Relaxed crystal structures

Ta3Mo3N4 (P4mm), relaxed in r2SCAN:
{"group": "P4mm", "cell": {"a": 3.029, "c": 12.614}, "sites": [["Ta", "1a", 0, 0, 0], ["Ta", "1a", 0, 0, 0.2928], ["Ta", "1b", 0.5, 0.5, 0.5012], ["Mo", "1a", 0, 0, 0.6521], ["Mo", "1b", 0.5, 0.5, 0.1471], ["Mo", "1b", 0.5, 0.5, 0.794], ["N", "1a", 0, 0, 0.4731], ["N", "1a", 0, 0, 0.8213], ["N", "1b", 0.5, 0.5, 0.3242], ["N", "1b", 0.5, 0.5, 0.9701]]}

Pr3Mo2N6 (I4/mmm), relaxed in r2SCAN:
{"group": "I4/mmm", "cell": {"a": 3.982, "c": 19.783}, "sites": [["Pr", "2a", 0, 0, 0], ["Pr", "4e", 0, 0, 0.1808], ["Mo", "4e", 0, 0, 0.4011], ["N", "4e", 0, 0, 0.3033], ["N", "8g", 0, 0.5, 0.0869]]}

Pr3Mo2N6 (Immm), no spin, relaxed in r2SCAN:
{"group": "Immm", "cell": {"a": 3.887, "b": 4.059, "c": 19.881}, "sites": [["Pr", "2a", 0, 0, 0], ["Pr", "4i", 0, 0, 0.1815], ["Mo", "4i", 0, 0, 0.4011], ["N", "4i", 0, 0, 0.3036], ["N", "4j", 0.5, 0, 0.0919], ["N", "4j", 0.5, 0, 0.4191]]}
